Relaxed crystal structures

LiTa3O8 (P21/c), relaxed in HSE06:
{"group": "P2_1/c", "cell": {"a": 7.469, "b": 5.047, "c": 15.294, "beta": 107.29}, "sites": [["Li", "4e", 0.2316, 0.2437, 0.0766], ["Ta", "4e", 0.0093, 0.7394, 0.1628], ["Ta", "4e", 0.2525, 0.742, 0.4219], ["Ta", "4e", 0.4964, 0.7379, 0.1664], ["O", "4e", -0.0014, 0.0615, 0.0986], ["O", "4e", 0.0846, 0.5897, 0.7843], ["O", "4e", 0.1475, 0.0631, 0.4503], ["O", "4e", 0.2332, 0.6026, 0.1541], ["O", "4e", 0.278, 0.0863, 0.8459], ["O", "4e", 0.3541, 0.6085, 0.5389], ["O", "4e", 0.4207, 0.0646, 0.2191], ["O", "4e", 0.4597, 0.5786, 0.8979]]}

Ta2O5 (Pbam), relaxed in HSE06:
{"group": "Pbam", "cell": {"a": 6.204, "b": 7.33, "c": 3.784}, "sites": [["Ta", "4g", 0.2753, 0.1183, 0], ["O", "4h", 0.2997, 0.1546, 0.5], ["O", "4g", 0.6101, 0.1404, 0], ["O", "2a", 0, 0, 0]]}

KTaO3 (Pm-3m), relaxed in HSE06:
{"group": "Pm-3m", "cell": {"a": 3.986}, "sites": [["K", "1a", 0, 0, 0], ["Ta", "1b", 0.5, 0.5, 0.5], ["O", "3c", 0, 0.5, 0.5]]}

TaSbO5 (Cc), relaxed in HSE06:
{"group": "Cc", "cell": {"a": 12.898, "b": 4.811, "c": 5.452, "beta": 103.35}, "sites": [["Sb", "4a", 0.137, 0.2573, 0.25], ["Ta", "4a", 0.8585, 0.7539, 0.696], ["O", "4a", -0.007, 0.1038, 0.2121], ["O", "4a", 0.0956, 0.5726, 0.4268], ["O", "4a", 0.8796, 0.436, 0.4975], ["O", "4a", 0.2877, 0.4243, 0.3407], ["O", "4a", 0.694, 0.5734, 0.5877]]}

LiSb3O8 (P21/c), relaxed in HSE06:
{"group": "P2_1/c", "cell": {"a": 5.614, "b": 4.722, "c": 10.27, "beta": 96.31}, "sites": [["Li", "2a", 0, 0, 0], ["Sb", "2d", 0.5, 0, 0.5], ["Sb", "4e", 0.2369, -0.0222, 0.7514], ["O", "4e", 0.2358, 0.3342, 0.0818], ["O", "4e", 0.4783, 0.2824, 0.8261], ["O", "4e", 0.7156, 0.2933, 0.58], ["O", "4e", 0.9859, 0.3105, 0.3225]]}

LiAs3O8 (P21/c), relaxed in HSE06:
{"group": "P2_1/c", "cell": {"a": 5.214, "b": 4.442, "c": 9.433, "beta": 94.89}, "sites": [["Li", "2a", 0, 0, 0], ["As", "2d", 0.5, 0, 0.5], ["As", "4e", 0.2347, -0.0364, 0.7504], ["O", "4e", 0.2345, 0.3466, 0.0824], ["O", "4e", 0.4812, 0.2779, 0.8283], ["O", "4e", 0.713, 0.2908, 0.5817], ["O", "4e", 0.9904, 0.3141, 0.3195]]}

LiAs3O8 (P21/c), relaxed in HSEsol:
{"group": "P2_1/c", "cell": {"a": 5.176, "b": 4.397, "c": 9.381, "beta": 95.14}, "sites": [["Li", "2a", 0, 0, 0], ["As", "2d", 0.5, 0, 0.5], ["As", "4e", 0.2352, -0.0326, 0.7508], ["O", "4e", 0.2346, 0.344, 0.0822], ["O", "4e", 0.4806, 0.2775, 0.8279], ["O", "4e", 0.7136, 0.2906, 0.5815], ["O", "4e", 0.9902, 0.3113, 0.3199]]}

LiSb3O8 (Immm), relaxed in HSE06:
{"group": "Immm", "cell": {"a": 6.707, "b": 6.456, "c": 6.156}, "sites": [["Li", "2a", 0, 0, 0], ["Sb", "2c", 0.5, 0.5, 0], ["Sb", "4j", 0.5, 0, 0.2378], ["O", "4e", 0.306, 0, 0], ["O", "4f", 0.188, 0.5, 0], ["O", "8l", 0, 0.1969, 0.2603]]}

Li4TaSb11O32 (Fmmm), relaxed in HSE06:
{"group": "Fmmm", "cell": {"a": 13.422, "b": 12.962, "c": 12.292}, "sites": [["Ta", "4a", 0, 0, 0], ["Sb", "4b", 0, 0, 0.5], ["Sb", "8f", 0.25, 0.25, 0.25], ["Sb", "16n", 0.2505, 0, 0.1309], ["Sb", "16m", 0, 0.2517, 0.1191], ["Li", "8i", 0, 0, 0.2491], ["Li", "8e", 0.25, 0.25, 0], ["O", "16n", 0.1528, 0, 0.2493], ["O", "16o", 0.0971, 0.2529, 0], ["O", "8g", 0.1566, 0, 0], ["O", "8g", 0.3447, 0, 0], ["O", "16l", 0.0943, 0.25, 0.25], ["O", "16m", 0, 0.1012, 0.1159], ["O", "16m", 0, 0.0975, 0.3793], ["O", "32p", 0.2501, 0.1513, 0.1302]]}

Li6TaSb17O48 (C2/m), relaxed in HSE06:
{"group": "C2/m", "cell": {"a": 9.322, "b": 18.446, "c": 9.323, "beta": 92.06}, "sites": [["Ta", "2a", 0, 0, 0], ["Sb", "4g", 0, 0.3333, 0], ["Sb", "2d", 0, 0.5, 0.5], ["Sb", "4h", 0, 0.1666, 0.5], ["Sb", "8j", 0.2501, 0.0871, 0.7499], ["Sb", "8j", 0.2493, 0.2458, 0.7505], ["Sb", "8j", 0.2483, 0.4206, 0.7481], ["Li", "4g", 0, 0.1663, 0], ["Li", "2b", 0, 0.5, 0], ["Li", "2c", 0, 0, 0.5], ["Li", "4h", 0, 0.333, 0.5], ["O", "8j", 0.1524, 0.1662, 0.8476], ["O", "4i", 0.65, 0, 0.844], ["O", "8j", 0.6534, 0.1667, 0.3466], ["O", "4i", 0.1558, 0, 0.3501], ["O", "4i", 0.1563, 0, 0.8437], ["O", "8j", 0.1549, 0.3332, 0.8435], ["O", "4i", 0.6555, 0, 0.3444], ["O", "8j", 0.6569, 0.3331, 0.3447], ["O", "8j", 0.1012, 0.0774, 0.1012], ["O", "8j", 0.0993, 0.2533, 0.098], ["O", "8j", 0.0991, 0.4132, 0.098], ["O", "8j", 0.5975, 0.0804, 0.5974], ["O", "8j", 0.5979, 0.2536, 0.5992], ["O", "8j", 0.598, 0.4133, 0.5991]]}

Li6TaSb17O48 (P1), relaxed in HSE06:
{"group": "P1", "cell": {"a": 5.627, "b": 14.181, "c": 10.263, "alpha": 89.95, "beta": 96.28, "gamma": 90.05}, "sites": [["Li", "1a", 0, 0, 0], ["Li", "1a", -0.0032, 0.3342, 0.0022], ["Li", "1a", -0.0017, 0.6659, 0.0002], ["Li", "1a", -0.0001, 0.1646, 0.4997], ["Li", "1a", -0.0008, 0.4998, 0.5008], ["Li", "1a", -0.0021, 0.8327, 0.5001], ["Ta", "1a", 0.2205, 0.3265, 0.7523], ["Sb", "1a", 0.2329, 0.6597, 0.7519], ["Sb", "1a", 0.234, 0.9921, 0.7516], ["Sb", "1a", 0.7549, 0.1579, 0.747], ["Sb", "1a", 0.7536, 0.4951, 0.749], ["Sb", "1a", 0.7601, 0.826, 0.7485], ["Sb", "1a", 0.7638, 0.0062, 0.2495], ["Sb", "1a", 0.7638, 0.3406, 0.249], ["Sb", "1a", 0.7636, 0.6734, 0.2489], ["Sb", "1a", 0.2377, 0.1736, 0.2518], ["Sb", "1a", 0.2381, 0.5065, 0.252], ["Sb", "1a", 0.2363, 0.8401, 0.2514], ["Sb", "1a", 0.4981, -0.001, 0.4997], ["Sb", "1a", 0.5051, 0.3315, 0.502], ["Sb", "1a", 0.4968, 0.6672, 0.4994], ["Sb", "1a", 0.5056, 0.1653, 0.0018], ["Sb", "1a", 0.5014, 0.5007, 0], ["Sb", "1a", 0.4985, 0.8329, 0.0002], ["O", "1a", 0.238, 0.1114, 0.082], ["O", "1a", 0.2375, 0.4444, 0.0816], ["O", "1a", 0.235, 0.7775, 0.082], ["O", "1a", 0.7684, 0.2777, 0.4189], ["O", "1a", 0.7619, 0.6115, 0.4188], ["O", "1a", 0.7623, 0.9432, 0.4184], ["O", "1a", 0.7698, 0.2194, 0.9188], ["O", "1a", 0.7653, 0.5576, 0.9195], ["O", "1a", 0.7616, 0.8885, 0.9182], ["O", "1a", 0.2358, 0.0552, 0.5822], ["O", "1a", 0.2431, 0.3861, 0.5831], ["O", "1a", 0.2329, 0.7219, 0.5817], ["O", "1a", 0.4782, 0.0922, 0.8274], ["O", "1a", 0.4778, 0.4302, 0.8272], ["O", "1a", 0.476, 0.7607, 0.8261], ["O", "1a", 0.5251, 0.2596, 0.6737], ["O", "1a", 0.5168, 0.5949, 0.6735], ["O", "1a", 0.5184, 0.9268, 0.6738], ["O", "1a", 0.5238, 0.2387, 0.1745], ["O", "1a", 0.5217, 0.5722, 0.1745], ["O", "1a", 0.5207, 0.9054, 0.174], ["O", "1a", 0.4787, 0.0716, 0.3259], ["O", "1a", 0.4805, 0.405, 0.3268], ["O", "1a", 0.4777, 0.7391, 0.3259], ["O", "1a", 0.7155, 0.0956, 0.5789], ["O", "1a", 0.7167, 0.4311, 0.5817], ["O", "1a", 0.7128, 0.7643, 0.5801], ["O", "1a", 0.3004, 0.2623, 0.9143], ["O", "1a", 0.2838, 0.5984, 0.9206], ["O", "1a", 0.2819, 0.9304, 0.9202], ["O", "1a", 0.2871, 0.2346, 0.4203], ["O", "1a", 0.2836, 0.5686, 0.4203], ["O", "1a", 0.2824, 0.9017, 0.4201], ["O", "1a", 0.7181, 0.0674, 0.0809], ["O", "1a", 0.7167, 0.4023, 0.0801], ["O", "1a", 0.7147, 0.7354, 0.0806], ["O", "1a", 0.9869, 0.1025, 0.3226], ["O", "1a", 0.9872, 0.4362, 0.3231], ["O", "1a", 0.986, 0.7694, 0.3228], ["O", "1a", 0.0149, 0.2698, 0.1777], ["O", "1a", 0.0142, 0.6026, 0.1783], ["O", "1a", 0.0137, 0.936, 0.1777], ["O", "1a", 0.0097, 0.2302, 0.6806], ["O", "1a", 0.0102, 0.5634, 0.6787], ["O", "1a", 0.0112, 0.8963, 0.6773], ["O", "1a", 0.9839, 0.0633, 0.8212], ["O", "1a", 0.982, 0.3983, 0.82], ["O", "1a", 0.9831, 0.7303, 0.8228]]}

Li6TaSb17O48 (C2), relaxed in HSE06:
{"group": "C2", "cell": {"a": 9.311, "b": 18.498, "c": 9.31, "beta": 92.09}, "sites": [["Ta", "2a", 0, 0.0896, 0], ["Sb", "2a", 0, 0.2473, 0], ["Sb", "2a", 0, 0.4213, 0], ["Sb", "2a", 0, 0.5795, 0], ["Sb", "2a", 0, 0.7542, 0], ["Sb", "2a", 0, 0.9126, 0], ["Sb", "2b", 0, 0.0793, 0.5], ["Sb", "2b", 0, 0.2543, 0.5], ["Sb", "2b", 0, 0.4128, 0.5], ["Sb", "2b", 0, 0.5871, 0.5], ["Sb", "2b", 0, 0.7461, 0.5], ["Sb", "2b", 0, 0.9209, 0.5], ["Sb", "4c", 0.7514, -0.0006, 0.2486], ["Sb", "4c", 0.7497, 0.3333, 0.2502], ["Sb", "4c", 0.7517, 0.667, 0.2518], ["Li", "4c", 0.7479, 0.1666, 0.252], ["Li", "4c", 0.7502, 0.5001, 0.2504], ["Li", "4c", 0.7495, 0.8337, 0.2499], ["O", "4c", 0.9041, 0.1661, 0.0957], ["O", "4c", 0.902, 0.5004, 0.0965], ["O", "4c", 0.9029, 0.8331, 0.097], ["O", "4c", 0.4033, 0.1669, 0.5968], ["O", "4c", 0.4036, 0.5002, 0.5979], ["O", "4c", 0.403, 0.8333, 0.597], ["O", "4c", 0.905, -0.0018, 0.0949], ["O", "4c", 0.9057, 0.3337, 0.0939], ["O", "4c", 0.9062, 0.6669, 0.0943], ["O", "4c", 0.4058, -0.0001, 0.5943], ["O", "4c", 0.4063, 0.3332, 0.5941], ["O", "4c", 0.4058, 0.6669, 0.5937], ["O", "4c", 0.8485, 0.0797, 0.3484], ["O", "4c", 0.8487, 0.2534, 0.3481], ["O", "4c", 0.8483, 0.4131, 0.3486], ["O", "4c", 0.8492, 0.5868, 0.3494], ["O", "4c", 0.8482, 0.7472, 0.3485], ["O", "4c", 0.8475, 0.9198, 0.3502], ["O", "4c", 0.3483, 0.0797, 0.8485], ["O", "4c", 0.3481, 0.2533, 0.8486], ["O", "4c", 0.3484, 0.4129, 0.8481], ["O", "4c", 0.3487, 0.59, 0.8485], ["O", "4c", 0.3496, 0.7462, 0.8493], ["O", "4c", 0.3503, 0.9198, 0.8476]]}
